Relaxed point defects in Sr11InSb9 (Iba2)

Each is one defect in a periodic cell, named by the atoms that it adds and removes. Nearby atoms may have rearranged, and its site needn't be the most stable one. Unless it was free, the lattice is the bulk crystal's, which may come from another functional.

In in place of one Sb atom (In5Sb35Sr44, charge -2), relaxed in r2SCAN+rVV10:
84
Lattice="-12.4231 0 0 0 -13.1304 0 0 0 17.5726" pbc="T T T"
Sr -5.331 -10.227 0.36
Sr -11.524 -9.486 0.37
Sr -0.931 -3.636 0.35
Sr -7.132 -2.913 0.367
Sr -8.592 -12.396 0.741
Sr -2.297 -7.274 0.872
Sr -10.15 -5.86 0.888
Sr -3.912 -0.709 0.877
Sb -10.826 -11.609 3.113
Sr -1.97 -10.859 3.146
Sr -8.178 -8.854 3.141
Sb -4.609 -8.108 3.108
Sb -7.822 -5.033 3.104
Sr -10.466 -2.268 3.141
Sb -1.603 -1.53 3.109
Sb -5.792 -11.767 3.191
Sb -12.012 -7.934 3.208
Sb -0.431 -5.198 3.198
Sr -4.249 -4.292 3.157
Sb -6.634 -1.372 3.19
In -6.215 -6.569 5.027
In 0.001 0.001 5.046
Sr -8.506 -12.384 5.403
Sr -2.314 -7.342 5.449
Sr -10.116 -5.808 5.436
Sr -3.915 -0.761 5.419
Sr -5.101 -10.152 5.915
Sr -11.304 -9.556 5.94
Sr -1.116 -3.584 5.922
Sr -7.328 -2.99 5.913
Sb -1.83 -11.313 6.481
Sb -8.036 -8.394 6.467
Sb -4.389 -4.746 6.469
Sb -10.592 -1.826 6.47
Sb -12.422 -6.572 7.518
Sb -6.219 -0.013 7.51
Sb -4.003 -8.878 8.67
Sb -8.401 -4.246 8.687
Sb -2.192 -2.347 8.708
Sb -10.224 -10.788 8.752
Sr -6.212 -6.57 8.83
Sr -12.41 -0.01 8.811
Sr -11.502 -3.652 9.146
Sr -7.116 -10.215 9.157
Sr -0.914 -9.507 9.189
Sr -5.295 -2.924 9.151
Sr -3.921 -12.429 9.65
Sr -10.162 -7.285 9.693
Sr -2.267 -5.852 9.677
Sr -8.49 -0.708 9.686
Sb -1.599 -11.651 11.823
Sb -7.78 -8.058 11.824
Sb -10.824 -1.574 11.828
Sr -4.189 -8.88 11.906
Sb -4.601 -5.031 11.856
Sr -8.215 -4.279 11.917
Sr -1.922 -2.232 11.922
Sb -6.559 -11.763 11.953
Sr -10.451 -10.865 12.001
Sb -0.46 -7.925 11.972
Sb -11.996 -5.195 11.963
Sb -5.752 -1.374 11.964
In -6.194 -6.57 13.783
In -12.297 -13.035 13.923
Sr -3.868 -12.393 14.203
Sr -10.143 -7.42 14.231
Sr -2.286 -5.796 14.196
Sr -8.525 -0.699 14.173
Sr -7.335 -10.155 14.675
Sr -1.059 -9.608 14.704
Sr -11.3 -3.559 14.69
Sr -5.079 -2.986 14.717
Sb -4.368 -8.39 15.239
Sb -8.032 -4.762 15.233
Sb -1.826 -1.868 15.194
In -10.459 -11.208 15.349
Sb -0.011 -6.533 16.309
Sb -6.183 -0.031 16.291
Sr -12.398 -13.098 17.459
Sb -2.228 -10.779 17.528
Sb -8.401 -8.89 17.524
Sr -6.217 -6.57 17.496
Sb -10.244 -2.388 17.527
Sb -4.042 -4.238 17.551

In in place of one Sb atom (In5Sb35Sr44, charge -4), relaxed in r2SCAN+rVV10:
84
Lattice="-12.4231 0 0 0 -13.1304 0 0 0 17.5726" pbc="T T T"
Sr -5.298 -10.184 0.394
Sr -11.487 -9.481 0.366
Sr -0.958 -3.638 0.395
Sr -7.156 -2.936 0.399
Sr -3.942 -0.719 0.83
Sr -8.492 -12.391 0.883
Sr -2.205 -7.29 0.947
Sr -10.2 -5.939 0.953
Sb -10.804 -11.667 3.078
Sr -1.887 -10.792 3.107
Sb -4.605 -8.101 3.105
Sb -7.832 -4.986 3.092
Sr -10.561 -2.283 3.105
Sb -1.646 -1.401 3.056
Sb -5.81 -11.744 3.192
Sr -8.317 -8.802 3.17
In -11.973 -7.993 3.176
Sb -0.421 -5.186 3.193
Sr -4.19 -4.288 3.163
Sb -6.624 -1.366 3.189
In -0.012 -13.124 5.033
In -6.238 -6.559 4.999
Sr -2.197 -7.335 5.337
Sr -10.187 -5.874 5.344
Sr -8.502 -12.392 5.393
Sr -3.919 -0.717 5.371
Sr -5.082 -10.105 5.906
Sr -11.305 -9.555 5.888
Sr -1.131 -3.567 5.876
Sr -7.341 -3.022 5.888
Sb -10.588 -1.834 6.44
Sb -1.839 -11.339 6.495
Sb -8.023 -8.393 6.5
Sb -4.382 -4.756 6.457
Sb -6.187 -13.127 7.504
Sb -0.002 -6.561 7.549
Sb -10.219 -10.794 8.717
Sb -4.009 -8.926 8.741
Sb -8.374 -4.255 8.681
Sb -2.178 -2.36 8.737
Sr -6.186 -6.575 8.802
Sr -12.388 -0.033 8.785
Sr -11.486 -3.669 9.106
Sr -5.289 -2.927 9.137
Sr -7.111 -10.223 9.16
Sr -0.905 -9.506 9.164
Sr -10.13 -7.273 9.648
Sr -8.463 -0.706 9.647
Sr -3.896 -12.432 9.689
Sr -2.262 -5.855 9.689
Sb -10.746 -1.624 11.696
Sb -7.801 -8.071 11.844
Sb -4.631 -5.055 11.849
Sb -1.533 -11.699 11.905
Sr -10.474 -10.84 11.919
Sr -4.222 -8.865 11.945
Sr -8.251 -4.224 11.905
Sr -1.932 -2.24 11.948
Sb -6.598 -11.76 11.983
Sb -0.417 -7.924 11.959
Sb -11.995 -5.181 11.959
Sb -5.787 -1.372 11.971
In -6.228 -6.556 13.809
In -12.219 -0.157 13.895
Sr -10.123 -7.359 14.241
Sr -2.329 -5.727 14.245
Sr -8.699 -0.673 14.249
Sr -3.846 -12.433 14.261
Sr -7.306 -10.107 14.711
Sr -1.077 -9.535 14.684
Sr -11.392 -3.495 14.681
Sr -5.182 -3.014 14.724
Sb -10.482 -10.971 15.17
Sb -4.364 -8.375 15.249
Sb -8.084 -4.746 15.241
Sb -2.045 -2.04 15.237
Sb -0.014 -6.531 16.27
Sb -6.26 -0.003 16.274
Sr 0.001 -0.002 17.24
Sb -2.222 -10.847 17.417
Sb -10.237 -2.305 17.464
Sb -8.338 -8.884 17.551
Sr -6.214 -6.565 17.569
Sb -4.095 -4.234 17.569

In in place of one Sb atom (In5Sb35Sr44, charge +1, atomic moments summing to 0.3 μB), relaxed in r2SCAN+rVV10:
84
Lattice="-12.4231 0 0 0 -13.1304 0 0 0 17.5726" pbc="T T T"
Sr -0.02 -0.009 0.025
Sr -5.347 -10.25 0.338
Sr -7.079 -2.869 0.345
Sr -11.604 -9.405 0.42
Sr -2.559 -7.378 0.479
Sr -0.835 -3.744 0.516
Sr -9.925 -5.745 0.628
Sr -3.908 -0.739 0.843
Sr -8.527 -12.397 0.877
Sb -10.85 -11.409 3.089
Sr -2.164 -10.91 3.123
Sr -7.996 -8.86 3.136
Sb -4.525 -8.069 3.111
Sb -7.736 -5.015 3.088
Sr -4.33 -4.3 3.128
Sr -10.339 -2.357 3.127
Sb -1.569 -1.529 3.067
Sb -5.789 -11.761 3.174
In -0.594 -7.934 3.226
Sb -12.056 -5.333 3.185
Sb -6.622 -1.362 3.176
In -12.403 -13.095 4.968
In -6.186 -6.56 5.033
Sr -8.571 -12.314 5.449
Sr -3.835 -0.851 5.495
Sr -9.844 -5.633 5.723
Sr -1.028 -3.733 5.755
Sr -11.4 -9.444 5.873
Sr -2.65 -7.538 5.907
Sr -7.273 -2.897 5.931
Sr -5.15 -10.267 5.952
Sb -8.037 -8.414 6.446
Sb -10.58 -1.803 6.435
Sb -1.85 -11.327 6.473
Sb -4.371 -4.704 6.473
Sb 0 -6.581 7.465
Sb -6.222 -0.007 7.506
Sb -2.19 -2.391 8.64
Sb -10.253 -10.774 8.668
Sb -4.035 -8.92 8.715
Sb -8.412 -4.229 8.681
Sr -0.012 -0.016 8.669
Sr -6.215 -6.562 8.825
Sr -11.526 -3.625 9.131
Sr -7.151 -10.215 9.169
Sr -0.914 -9.522 9.193
Sr -5.3 -2.923 9.18
Sr -3.944 -12.445 9.676
Sr -10.182 -7.287 9.687
Sr -2.243 -5.839 9.696
Sr -8.511 -0.699 9.663
Sb -4.628 -5.054 11.85
Sb -1.609 -11.63 11.877
Sr -10.47 -10.895 11.907
Sr -4.253 -8.864 11.927
Sb -7.818 -8.078 11.856
Sr -8.223 -4.259 11.91
Sr -1.957 -2.245 11.892
Sb -10.836 -1.519 11.878
Sb -6.643 -11.762 11.981
Sb -0.427 -7.919 11.965
Sb -11.985 -5.182 11.96
Sb -5.812 -1.36 11.974
In -6.228 -6.556 13.785
In -0.014 -0.009 13.846
Sr -3.894 -12.377 14.238
Sr -10.15 -7.331 14.171
Sr -2.275 -5.77 14.166
Sr -8.551 -0.762 14.237
Sr -7.364 -10.146 14.702
Sr -1.107 -9.574 14.663
Sr -11.337 -3.564 14.71
Sr -5.088 -2.983 14.682
Sb -4.41 -8.386 15.23
Sb -8.041 -4.72 15.231
Sb -10.622 -11.273 15.27
Sb -1.826 -1.877 15.274
Sb -6.229 -13.118 16.296
Sb -12.42 -6.566 16.301
Sb -2.245 -10.843 17.423
Sb -8.455 -8.878 17.529
Sr -6.235 -6.543 17.482
Sb -3.976 -4.236 17.498
Sb -10.19 -2.277 17.457

Sb in place of one Sr atom (In4Sb37Sr43, charge +1), relaxed in r2SCAN+rVV10:
84
Lattice="-12.4231 0 0 0 -13.1304 0 0 0 17.5726" pbc="T T T"
Sr -12.332 -12.903 0.055
Sb -11.491 -9.134 0.332
Sr -7.114 -2.888 0.334
Sr -5.374 -10.218 0.37
Sr -0.904 -3.57 0.394
Sr -8.532 -12.414 0.849
Sr -10.094 -5.769 0.846
Sr -2.339 -7.312 0.869
Sr -3.916 -0.699 0.87
Sb -10.819 -11.578 3.094
Sr -1.967 -10.862 3.109
Sr -8.215 -8.856 3.141
Sb -4.655 -8.108 3.073
Sb -11.948 -8.015 3.103
Sb -0.37 -5.281 3.108
Sb -7.798 -5.026 3.072
Sr -4.268 -4.284 3.113
Sr -10.408 -2.265 3.119
Sb -1.578 -1.538 3.083
Sb -5.819 -11.763 3.173
Sb -6.637 -1.371 3.169
In -6.218 -6.568 5.014
In -12.408 -0.011 5.016
Sr -8.506 -12.383 5.421
Sr -3.888 -0.779 5.416
Sr -2.399 -7.376 5.476
Sr -10.03 -5.752 5.486
Sr -5.11 -10.183 5.91
Sr -11.297 -9.567 5.916
Sr -1.09 -3.635 5.87
Sr -7.298 -2.967 5.911
Sb -1.823 -11.31 6.442
Sb -4.379 -4.746 6.442
Sb -10.58 -1.86 6.447
Sb -8.038 -8.393 6.452
Sb -12.416 -6.602 7.454
Sb -6.195 -0.013 7.503
Sb -10.217 -10.804 8.699
Sb -3.999 -8.897 8.676
Sb -8.416 -4.245 8.676
Sb -2.177 -2.374 8.697
Sr -12.413 -0.018 8.709
Sr -6.207 -6.574 8.788
Sr -7.109 -10.224 9.139
Sr -0.899 -9.5 9.149
Sr -5.287 -2.926 9.145
Sr -11.517 -3.662 9.176
Sr -2.267 -5.873 9.649
Sr -8.488 -0.706 9.648
Sr -3.914 -12.437 9.66
Sr -10.144 -7.293 9.654
Sb -7.789 -8.09 11.836
Sb -1.59 -11.6 11.875
Sr -10.454 -10.864 11.895
Sr -4.199 -8.857 11.914
Sb -4.591 -5.053 11.872
Sr -8.17 -4.28 11.9
Sr -1.96 -2.272 11.92
Sb -10.806 -1.523 11.86
Sb -6.605 -11.766 11.958
Sb -0.449 -7.969 12
Sb -12.019 -5.228 12.01
Sb -5.775 -1.37 11.961
In -12.396 -13.114 13.805
In -6.213 -6.568 13.789
Sr -3.893 -12.354 14.215
Sr -10.096 -7.346 14.161
Sr -2.319 -5.847 14.224
Sr -8.485 -0.747 14.178
Sr -7.329 -10.147 14.66
Sr -11.272 -3.507 14.662
Sr -5.073 -2.977 14.691
Sr -1.044 -9.6 14.785
Sb -10.552 -11.271 15.221
Sb -8.046 -4.741 15.231
Sb -4.422 -8.4 15.267
Sb -1.788 -1.795 15.256
Sb -6.213 -13.11 16.295
Sb -12.395 -6.679 16.339
Sb -2.314 -10.805 17.484
Sb -8.569 -8.843 17.462
Sr -6.237 -6.553 17.523
Sb -3.993 -4.269 17.475
Sb -10.239 -2.282 17.474

Sb in place of one Sr atom (In4Sb37Sr43, charge -1), loosely relaxed in r2SCAN+rVV10:
84
Lattice="-12.4231 0 0 0 -13.1304 0 0 0 17.5726" pbc="T T T"
Sr -12.324 -12.938 0.113
Sb -11.253 -9.69 0.129
Sr -5.337 -10.214 0.376
Sr -0.916 -3.569 0.376
Sr -7.145 -2.875 0.367
Sr -8.651 -12.306 0.807
Sr -2.093 -7.39 0.805
Sr -10.203 -5.957 0.808
Sr -3.933 -0.707 0.883
Sb -11.912 -8.126 3.034
Sb -4.589 -8.091 3.023
Sb -7.832 -5.065 3.039
Sr -1.87 -10.905 3.112
Sr -8.255 -8.886 3.114
Sb -0.359 -5.328 3.133
Sr -4.235 -4.311 3.1
Sr -10.432 -2.264 3.128
Sb -1.591 -1.543 3.12
Sb -5.852 -11.76 3.178
Sb -10.893 -11.711 3.243
Sb -6.671 -1.363 3.195
In -6.21 -6.59 4.958
In -12.404 -0.09 5.153
Sr -2.306 -7.356 5.373
Sr -10.099 -5.827 5.404
Sr -3.91 -0.791 5.419
Sr -8.522 -12.425 5.456
Sr -5.088 -10.161 5.895
Sr -11.314 -9.603 5.906
Sr -1.091 -3.637 5.879
Sr -7.321 -3.022 5.898
Sb -8.025 -8.403 6.429
Sb -4.385 -4.767 6.423
Sb -1.847 -11.352 6.489
Sb -10.579 -1.942 6.508
Sb -12.422 -6.611 7.471
Sb -6.199 -0.017 7.519
Sb -10.221 -10.813 8.7
Sb -4.016 -8.903 8.699
Sb -8.4 -4.246 8.709
Sb -2.187 -2.378 8.706
Sr -6.207 -6.572 8.771
Sr -12.415 -0.031 8.773
Sr -7.117 -10.215 9.146
Sr -0.909 -9.488 9.14
Sr -5.299 -2.925 9.136
Sr -11.515 -3.672 9.168
Sr -3.916 -12.415 9.656
Sr -10.153 -7.273 9.673
Sr -2.259 -5.865 9.667
Sr -8.483 -0.715 9.672
Sb -4.633 -5.027 11.832
Sb -1.605 -11.548 11.871
Sr -10.482 -10.805 11.884
Sr -4.181 -8.844 11.929
Sb -7.815 -8.071 11.865
Sr -8.207 -4.303 11.919
Sr -1.99 -2.241 11.925
Sb -10.841 -1.466 11.862
Sb -6.594 -11.761 11.955
Sb -0.43 -7.952 12.002
Sb -11.998 -5.209 11.954
Sb -5.77 -1.361 11.958
In -0.039 -13.068 13.809
In -6.208 -6.542 13.803
Sr -2.366 -5.758 14.16
Sr -8.492 -0.789 14.201
Sr -3.846 -12.257 14.3
Sr -10.119 -7.316 14.301
Sr -7.301 -10.142 14.641
Sr -11.353 -3.487 14.667
Sr -5.086 -2.924 14.711
Sr -0.934 -9.372 14.943
Sb -10.525 -11.294 15.138
Sb -8.03 -4.692 15.235
Sb -4.399 -8.384 15.262
Sb -1.835 -1.726 15.257
Sb -0.056 -6.194 16.173
Sb -6.239 -13.082 16.313
Sb -8.478 -8.823 17.401
Sb -2.288 -10.851 17.463
Sr -6.193 -6.529 17.541
Sb -4.029 -4.191 17.492
Sb -10.228 -2.245 17.467

Sb in place of one Sr atom (In4Sb37Sr43, charge -3), relaxed in r2SCAN+rVV10:
84
Lattice="-12.4231 0 0 0 -13.1304 0 0 0 17.5726" pbc="T T T"
Sr -5.382 -10.287 0.392
Sr -11.557 -9.726 0.373
Sr -0.909 -3.302 0.394
Sr -7.121 -2.837 0.376
Sr -9.023 -12.372 0.48
Sr -3.596 -0.725 0.641
Sr -2.237 -7.182 0.888
Sr -10.196 -5.9 0.864
Sr -1.901 -11.006 3.095
Sb -4.595 -8.108 3.076
Sb -7.832 -5.034 3.073
Sr -10.493 -2.158 3.088
Sb -5.726 -11.799 3.216
Sr -8.19 -8.928 3.153
Sb -12.002 -7.943 3.157
Sb -0.407 -5.167 3.152
Sr -4.257 -4.193 3.163
Sb -6.608 -1.379 3.216
Sb -10.733 -11.537 3.284
Sb -1.671 -1.597 3.305
In -6.208 -6.575 4.98
In -12.408 -0.002 5.093
Sr -8.437 -12.413 5.419
Sr -2.281 -7.34 5.372
Sr -10.126 -5.799 5.389
Sr -3.942 -0.745 5.467
Sr -5.072 -10.138 5.901
Sr -11.289 -9.535 5.935
Sr -1.116 -3.612 5.939
Sr -7.33 -3.013 5.903
Sb -1.819 -11.297 6.483
Sb -8.018 -8.38 6.453
Sb -4.392 -4.779 6.461
Sb -10.579 -1.847 6.474
Sb -12.421 -6.574 7.498
Sb -6.209 -0.01 7.578
Sb -10.232 -10.798 8.717
Sb -4.012 -8.908 8.695
Sb -8.403 -4.262 8.682
Sb -2.192 -2.347 8.709
Sr -12.413 -0.016 8.747
Sr -6.205 -6.58 8.82
Sr -7.127 -10.226 9.144
Sr -0.924 -9.504 9.164
Sr -11.488 -3.639 9.162
Sr -5.296 -2.936 9.151
Sr -3.915 -12.425 9.705
Sr -10.151 -7.298 9.664
Sr -2.269 -5.858 9.663
Sr -8.51 -0.731 9.692
Sb -7.777 -8.079 11.796
Sb -4.647 -5.079 11.798
Sr -10.582 -10.965 11.887
Sr -4.188 -8.869 11.917
Sb -0.452 -7.934 11.941
Sb -11.968 -5.224 11.934
Sr -8.249 -4.277 11.91
Sr -1.834 -2.196 11.88
Sb -10.824 -1.503 11.918
Sb -6.605 -11.767 11.956
Sb -1.612 -11.65 11.952
Sb -5.812 -1.386 11.953
In -6.218 -6.573 13.742
Sr -3.925 -12.493 14.184
Sr -10.124 -7.438 14.188
Sr -2.298 -5.732 14.186
Sr -8.523 -0.669 14.156
In -0.06 -13.113 14.432
Sr -7.251 -10.081 14.656
Sr -1.102 -9.545 14.679
Sr -11.327 -3.633 14.691
Sr -5.176 -3.067 14.664
Sb -10.392 -10.956 15.031
Sb -2.024 -2.233 15.021
Sb -4.385 -8.355 15.224
Sb -8.051 -4.791 15.223
Sb -0.004 -6.586 16.258
Sb -6.244 -13.123 16.351
Sb -2.266 -10.764 17.439
Sb -10.252 -2.293 17.419
Sb -0.203 -12.976 17.493
Sb -8.431 -8.879 17.529
Sb -4.015 -4.231 17.543
Sr -6.21 -6.563 17.557

Sb in place of one Sr atom (In4Sb37Sr43, charge -5, atomic moments summing to 0.8 μB), relaxed in r2SCAN+rVV10:
84
Lattice="-12.4231 0 0 0 -13.1304 0 0 0 17.5726" pbc="T T T"
Sr -5.322 -10.273 0.403
Sr -11.547 -9.785 0.393
Sr -0.901 -3.343 0.386
Sr -7.119 -2.845 0.401
Sr -8.953 -12.38 0.546
Sb -0.032 0 0.476
Sr -3.52 -0.744 0.58
Sr -2.282 -7.267 0.807
Sr -10.159 -5.862 0.813
Sr -1.92 -11 3.082
Sr -8.163 -8.898 3.137
Sb -4.573 -8.134 3.097
Sb -12.006 -7.948 3.143
Sb -0.425 -5.181 3.141
Sb -7.846 -5.01 3.086
Sr -4.258 -4.231 3.136
Sr -10.523 -2.13 3.083
Sb -5.738 -11.785 3.223
Sb -6.618 -1.369 3.226
Sb -10.702 -11.497 3.347
Sb -1.692 -1.624 3.346
In -6.212 -6.562 4.98
In -12.414 -13.123 5.133
Sr -8.435 -12.403 5.443
Sr -2.279 -7.338 5.367
Sr -10.14 -5.793 5.365
Sr -3.96 -0.748 5.471
Sr -5.066 -10.129 5.913
Sr -11.285 -9.506 5.95
Sr -1.125 -3.626 5.95
Sr -7.351 -3.01 5.905
Sb -4.404 -4.769 6.449
Sb -1.823 -11.286 6.489
Sb -8.013 -8.352 6.452
Sb -10.585 -1.839 6.49
Sb -12.422 -6.56 7.493
Sb -6.208 -0.001 7.58
Sb -10.227 -10.8 8.704
Sb -4.01 -8.886 8.698
Sb -8.406 -4.247 8.694
Sb -2.196 -2.326 8.698
Sr -6.205 -6.564 8.906
Sr 0.001 0.001 8.859
Sr -7.128 -10.195 9.146
Sr -5.296 -2.937 9.147
Sr -0.92 -9.499 9.168
Sr -11.497 -3.621 9.162
Sr -3.927 -12.413 9.71
Sr -10.15 -7.262 9.666
Sr -2.268 -5.86 9.664
Sr -8.499 -0.715 9.695
Sb -4.632 -5.058 11.747
Sb -1.575 -11.637 11.841
Sb -7.788 -8.063 11.755
Sb -10.841 -1.5 11.818
Sr -10.441 -10.844 11.902
Sr -4.172 -8.871 11.948
Sb -0.415 -7.925 11.94
Sb -12.006 -5.196 11.935
Sr -8.255 -4.251 11.945
Sr -1.987 -2.278 11.898
Sb -6.613 -11.754 11.96
Sb -5.812 -1.373 11.956
In -6.206 -6.557 13.806
In -12.408 -0.018 14.069
Sr -8.581 -0.749 14.247
Sr -3.859 -12.375 14.26
Sr -10.016 -7.311 14.258
Sr -2.415 -5.813 14.254
Sr -7.204 -10.04 14.661
Sr -0.984 -9.588 14.662
Sr -11.449 -3.532 14.664
Sr -5.231 -3.086 14.663
Sb -10.381 -11.023 15.102
Sb -2.062 -2.098 15.097
Sb -4.143 -8.707 15.271
Sb -8.291 -4.421 15.269
Sb -0.006 -6.565 16.251
Sb -6.226 -13.125 16.364
Sr -6.224 -6.558 17.101
Sb -2.186 -10.87 17.378
Sb -10.262 -2.26 17.395
Sb -8.414 -8.83 17.514
Sb -4.03 -4.294 17.514

Sb in place of one Sr atom (In4Sb37Sr43, charge -2, atomic moments summing to 0.4 μB), relaxed in r2SCAN+rVV10:
84
Lattice="-12.4231 0 0 0 -13.1304 0 0 0 17.5726" pbc="T T T"
Sr -6.216 -6.566 0.009
Sb -0.043 -13.11 0.29
Sr -5.339 -10.281 0.373
Sr -11.552 -9.785 0.391
Sr -0.894 -3.325 0.409
Sr -7.103 -2.856 0.373
Sr -8.909 -12.412 0.587
Sr -3.594 -0.717 0.676
Sr -2.231 -7.207 0.887
Sr -10.209 -5.921 0.888
Sr -1.945 -10.982 3.12
Sr -8.21 -8.954 3.131
Sb -4.601 -8.114 3.059
Sb -7.831 -5.046 3.057
Sr -4.234 -4.199 3.145
Sr -10.522 -2.171 3.118
Sb -5.756 -11.798 3.193
Sb -12.023 -7.965 3.152
Sb -0.427 -5.189 3.159
Sb -6.624 -1.38 3.202
Sb -10.765 -11.558 3.297
Sb -1.698 -1.637 3.338
In -6.219 -6.582 4.965
In -0.023 -0.021 5.117
Sr -8.458 -12.423 5.416
Sr -2.304 -7.346 5.385
Sr -10.146 -5.823 5.364
Sr -3.964 -0.762 5.469
Sr -5.092 -10.147 5.892
Sr -11.309 -9.545 5.932
Sr -7.353 -3.02 5.89
Sr -1.131 -3.637 5.955
Sb -8.03 -8.379 6.438
Sb -1.844 -11.307 6.5
Sb -4.415 -4.779 6.451
Sb -10.597 -1.841 6.493
Sb -0.007 -6.573 7.498
Sb -6.224 -0.003 7.561
Sb -10.229 -10.789 8.709
Sb -4.017 -8.894 8.687
Sb -8.408 -4.24 8.704
Sb -2.202 -2.344 8.713
Sr -6.218 -6.572 8.779
Sr -0.004 0.001 8.777
Sr -7.125 -10.216 9.131
Sr -0.916 -9.48 9.147
Sr -5.309 -2.923 9.135
Sr -11.508 -3.651 9.151
Sr -3.92 -12.417 9.66
Sr -10.147 -7.265 9.654
Sr -2.277 -5.855 9.66
Sr -8.511 -0.714 9.661
Sb -7.796 -8.076 11.832
Sb -4.624 -5.045 11.836
Sb -6.605 -11.754 11.949
Sb -1.613 -11.597 11.863
Sr -10.5 -10.847 11.87
Sr -4.21 -8.846 11.907
Sb -0.437 -7.923 11.948
Sr -8.21 -4.283 11.916
Sr -1.937 -2.259 11.883
Sb -10.819 -1.524 11.864
Sb -5.799 -1.369 11.949
Sb -11.99 -5.2 11.952
In -6.209 -6.56 13.762
In -12.417 -13.117 13.888
Sr -8.488 -0.706 14.146
Sr -3.922 -12.397 14.186
Sr -10.127 -7.393 14.215
Sr -2.301 -5.727 14.223
Sr -7.31 -10.13 14.673
Sr -1.113 -9.513 14.696
Sr -11.313 -3.611 14.706
Sr -5.104 -2.98 14.691
Sb -10.531 -11.169 15.08
Sb -1.874 -1.923 15.099
Sb -4.399 -8.369 15.219
Sb -8.025 -4.759 15.22
Sb -6.223 -13.129 16.339
Sb -0.004 -6.574 16.268
Sb -2.2 -10.863 17.442
Sb -8.448 -8.897 17.489
Sb -3.981 -4.237 17.494
Sb -10.24 -2.293 17.455

Sb in place of one Sr atom (In4Sb37Sr43, charge -4, atomic moments summing to 0.4 μB), relaxed in r2SCAN+rVV10:
84
Lattice="-12.4231 0 0 0 -13.1304 0 0 0 17.5726" pbc="T T T"
Sr -11.598 -9.653 0.349
Sb -0.476 -12.775 0.352
Sr -9.09 -12.353 0.436
Sr -5.461 -10.263 0.397
Sr -0.964 -3.278 0.378
Sr -7.149 -2.848 0.364
Sr -10.213 -5.885 0.849
Sr -3.735 -0.709 0.756
Sr -2.267 -7.153 0.868
Sr -1.871 -11.019 3.03
Sr -8.229 -8.878 3.147
Sb -4.601 -8.105 3.069
Sb -0.417 -5.164 3.148
Sb -7.852 -5.021 3.069
Sr -10.521 -2.223 3.091
Sb -5.621 -11.834 3.198
Sb -12.005 -7.94 3.156
Sr -4.227 -4.21 3.179
Sb -6.504 -1.412 3.195
Sb -10.665 -11.492 3.303
Sb -1.667 -1.676 3.359
In -12.377 -13.126 5.049
In -6.207 -6.569 4.98
Sr -8.371 -12.456 5.344
Sr -2.283 -7.378 5.388
Sr -10.105 -5.785 5.424
Sr -3.88 -0.765 5.505
Sr -5.067 -10.151 5.88
Sr -11.262 -9.535 5.947
Sr -7.29 -3.014 5.88
Sr -1.108 -3.662 5.979
Sb -1.799 -11.283 6.435
Sb -8.011 -8.384 6.444
Sb -10.546 -1.851 6.439
Sb -4.378 -4.789 6.471
Sb -12.418 -6.585 7.499
Sb -6.193 -0.009 7.541
Sb -4.022 -8.884 8.637
Sb -8.388 -4.297 8.611
Sb -2.177 -2.345 8.729
Sr -12.398 -0.016 8.668
Sb -10.243 -10.781 8.754
Sr -6.202 -6.586 8.829
Sr -7.136 -10.226 9.132
Sr -11.453 -3.639 9.14
Sr -0.954 -9.52 9.158
Sr -5.278 -2.941 9.152
Sr -8.488 -0.729 9.633
Sr -3.933 -12.418 9.683
Sr -10.168 -7.336 9.681
Sr -2.249 -5.835 9.68
Sb -1.697 -11.574 11.839
Sb -7.78 -8.087 11.8
Sb -4.648 -5.07 11.793
Sb -10.72 -1.609 11.761
Sb -6.625 -11.772 11.942
Sr -10.749 -11.169 11.906
Sr -4.179 -8.902 11.877
Sb -0.475 -7.92 11.915
Sb -11.938 -5.221 11.912
Sr -8.261 -4.24 11.857
Sr -1.662 -1.981 11.901
Sb -5.81 -1.381 11.944
In -6.217 -6.567 13.718
Sr -2.278 -5.711 14.138
Sr -8.567 -0.693 14.11
Sr -3.92 -12.463 14.175
Sr -10.143 -7.417 14.152
Sr -7.291 -10.089 14.639
Sr -1.096 -9.577 14.594
Sr -11.312 -3.627 14.652
Sr -5.151 -3.047 14.665
Sb -2.017 -2.172 15.043
Sb -10.432 -10.954 15.064
Sb -4.393 -8.366 15.202
Sb -8.053 -4.771 15.186
In -12.047 -0.341 15.256
Sb -0.018 -6.581 16.24
Sb -6.292 -13.112 16.332
Sb -2.37 -10.66 17.346
Sb -10.28 -2.313 17.431
Sb -8.45 -8.836 17.531
Sr -6.224 -6.553 17.506
Sb -4.062 -4.227 17.57
